Relaxed structures from a DFT study of the aqueous oxidation of the Ge-H bond of GeH(GeH3)(OH)-H (a cluster model of germanium) by HO2⁻; 3 further explicit waters

They can include metastable forms and fragments. Learned potentials proposed many of the starting structures.

The reactants' complex (2 Ge, 13 H and 6 O atoms, charge -1, singlet), relaxed in B3LYP-D4 in a continuum of water:
21
pbc="F F F"
O 0.073 0.282 1.398
Ge -1.082 1.646 1.059
Ge -0.406 2.782 -0.989
H -2.507 1.052 0.964
O -0.722 -1.141 -1.461
O 0.538 -1.167 -0.716
O 2.315 0.189 -2.122
O 0.245 -3.449 0.565
O -0.672 -1.98 2.794
H -0.782 -0.217 -1.757
H -0.978 2.542 2.31
H -0.745 1.917 -2.222
H -1.133 4.134 -1.132
H 1.116 3.033 -0.98
H 2.155 1.117 -1.898
H 0.259 -0.267 0.562
H 1.631 -0.323 -1.591
H 0.405 -2.595 0.049
H 1.121 -3.847 0.674
H -0.463 -1.102 2.393
H -0.367 -2.605 2.099

The products' complex (2 Ge, 13 H and 6 O atoms, charge -1, singlet), relaxed in B3LYP-D4 in a continuum of water:
21
pbc="F F F"
O -0.754 -0.174 1.499
Ge 0.674 -1.042 0.709
Ge 2.698 0.089 1.483
H 0.514 2.714 1.072
O -0.346 2.484 0.689
O 0.502 -0.948 -1.038
O 0.218 1.511 -1.79
O -3.061 -1.12 0.273
O -1.675 -1.954 -2.019
H -0.684 0.79 1.307
H 0.476 -2.488 1.23
H 3.962 -0.553 0.871
H 2.666 1.575 1.066
H 2.827 0.026 3.021
H 0.328 0.527 -1.522
H -0.573 1.536 -2.35
H -0.135 2.195 -0.238
H -2.669 -1.43 -0.575
H -2.283 -0.754 0.757
H -1.881 -1.417 -2.797
H -0.804 -1.566 -1.649

An intermediate (2 Ge, 13 H and 6 O atoms, charge -1, singlet), relaxed in B3LYP-D4 in a continuum of water:
21
pbc="F F F"
O 0.081 1.914 1.654
Ge 0.876 1.035 0.052
Ge 1.19 -1.115 1.175
H -0.388 1.407 -0.744
O 1.562 0.029 -1.676
O 1.5 0.929 -2.823
O -0.534 -1.574 -2.076
O -2.187 0.562 1.954
O -2.717 -0.81 -0.455
H 0.667 1.84 2.423
H 2.071 2.007 -0.066
H 2.179 -2.055 0.452
H -0.145 -1.874 1.327
H 1.739 -0.87 2.601
H 2.337 1.42 -2.755
H -0.812 -1.466 -2.997
H 0.266 -0.98 -1.972
H -2.029 -0.122 2.622
H -1.325 1.075 1.904
H -2.432 -0.332 0.355
H -1.899 -1.021 -0.956
